Relaxed structures: CsRb2AsO4

In CsRb2AsO4, every As atom was replaced by P or Bi. Each began in the structure of CsRb2AsO4, and the atoms and the lattice relaxed within its symmetry.

CsRb2AsO4 (I-42m), unstable to distortion according to a learned potential, relaxed in PBEsol (Quantum ESPRESSO) (doubtful: two programs disagree under PBEsol):
{"group": "I-42m", "cell": {"a": 6.684, "c": 7.733}, "sites": [["As", "2b", 0, 0, 0.5], ["Cs", "2a", 0, 0, 0], ["O", "8i", 0.149, 0.149, 0.3743], ["Rb", "4d", 0, 0.5, 0.25]]}

CsRb2AsO4 (I-42m), unstable to distortion according to a learned potential, relaxed in optB88-vdW (VASP):
{"group": "I-42m", "cell": {"a": 6.727, "c": 7.779}, "sites": [["As", "2b", 0, 0, 0.5], ["Cs", "2a", 0, 0, 0], ["O", "8i", 0.1509, 0.1509, 0.3746], ["Rb", "4d", 0, 0.5, 0.25]]}

CsRb2AsO4 (I-42m), unstable to distortion according to a learned potential, relaxed in HSEsol (VASP):
{"group": "I-42m", "cell": {"a": 6.66, "c": 7.731}, "sites": [["As", "2b", 0, 0, 0.5], ["Cs", "2a", 0, 0, 0], ["O", "8i", 0.1484, 0.1484, 0.3754], ["Rb", "4d", 0, 0.5, 0.25]]}

CsRb2AsO4 (I-42m), unstable to distortion according to a learned potential, relaxed in vdW-DF-cx (SIESTA):
{"group": "I-42m", "cell": {"a": 6.762, "c": 7.692}, "sites": [["As", "2b", 0, 0, 0.5], ["Cs", "2a", 0, 0, 0], ["O", "8i", 0.1514, 0.1514, 0.3723], ["Rb", "4d", 0, 0.5, 0.25]]}

CsRb2PO4 (I-42m), unstable to distortion according to a learned potential, relaxed in PBEsol (Quantum ESPRESSO):
{"group": "I-42m", "cell": {"a": 6.539, "c": 7.539}, "sites": [["Cs", "2a", 0, 0, 0], ["O", "8i", 0.1384, 0.1384, 0.3817], ["P", "2b", 0, 0, 0.5], ["Rb", "4d", 0, 0.5, 0.25]]}

CsRb2PO4 (I-42m), unstable to distortion according to a learned potential, relaxed in r2SCAN (VASP):
{"group": "I-42m", "cell": {"a": 6.568, "c": 7.621}, "sites": [["Cs", "2a", 0, 0, 0], ["O", "8i", 0.1373, 0.1373, 0.3838], ["P", "2b", 0, 0, 0.5], ["Rb", "4d", 0, 0.5, 0.25]]}

CsRb2PO4 (I-42m), unstable to distortion according to a learned potential, relaxed in optB88-vdW (VASP):
{"group": "I-42m", "cell": {"a": 6.56, "c": 7.603}, "sites": [["Cs", "2a", 0, 0, 0], ["O", "8i", 0.1389, 0.1389, 0.3828], ["P", "2b", 0, 0, 0.5], ["Rb", "4d", 0, 0.5, 0.25]]}

CsRb2PO4 (I-42m), unstable to distortion according to a learned potential, relaxed in HSEsol (VASP):
{"group": "I-42m", "cell": {"a": 6.513, "c": 7.534}, "sites": [["Cs", "2a", 0, 0, 0], ["O", "8i", 0.1376, 0.1376, 0.3829], ["P", "2b", 0, 0, 0.5], ["Rb", "4d", 0, 0.5, 0.25]]}

CsRb2PO4 (I-42m), unstable to distortion according to a learned potential, relaxed in vdW-DF-cx (SIESTA):
{"group": "I-42m", "cell": {"a": 6.576, "c": 7.465}, "sites": [["Cs", "2a", 0, 0, 0], ["O", "8i", 0.1405, 0.1405, 0.3797], ["P", "2b", 0, 0, 0.5], ["Rb", "4d", 0, 0.5, 0.25]]}

CsRb2BiO4 (I-42m), unstable to distortion according to a learned potential, relaxed in PBEsol (Quantum ESPRESSO):
{"group": "I-42m", "cell": {"a": 6.899, "c": 8.227}, "sites": [["Bi", "2b", 0, 0, 0.5], ["Cs", "2a", 0, 0, 0], ["O", "8i", 0.1731, 0.1731, 0.3655], ["Rb", "4d", 0, 0.5, 0.25]]}

CsRb2BiO4 (I-42m), unstable to distortion according to a learned potential, relaxed in r2SCAN (VASP):
{"group": "I-42m", "cell": {"a": 6.967, "c": 8.194}, "sites": [["Bi", "2b", 0, 0, 0.5], ["Cs", "2a", 0, 0, 0], ["O", "8i", 0.171, 0.171, 0.3655], ["Rb", "4d", 0, 0.5, 0.25]]}

CsRb2BiO4 (I-42m), unstable to distortion according to a learned potential, relaxed in optB88-vdW (VASP):
{"group": "I-42m", "cell": {"a": 6.987, "c": 8.119}, "sites": [["Bi", "2b", 0, 0, 0.5], ["Cs", "2a", 0, 0, 0], ["O", "8i", 0.1746, 0.1746, 0.3636], ["Rb", "4d", 0, 0.5, 0.25]]}

CsRb2BiO4 (I-42m), unstable to distortion according to a learned potential, relaxed in HSEsol (VASP):
{"group": "I-42m", "cell": {"a": 6.87, "c": 8.171}, "sites": [["Bi", "2b", 0, 0, 0.5], ["Cs", "2a", 0, 0, 0], ["O", "8i", 0.1704, 0.1704, 0.3661], ["Rb", "4d", 0, 0.5, 0.25]]}

CsRb2BiO4 (I-42m), unstable to distortion according to a learned potential, relaxed in vdW-DF-cx (SIESTA):
{"group": "I-42m", "cell": {"a": 7.015, "c": 8.093}, "sites": [["Bi", "2b", 0, 0, 0.5], ["Cs", "2a", 0, 0, 0], ["O", "8i", 0.1743, 0.1743, 0.3618], ["Rb", "4d", 0, 0.5, 0.25]]}
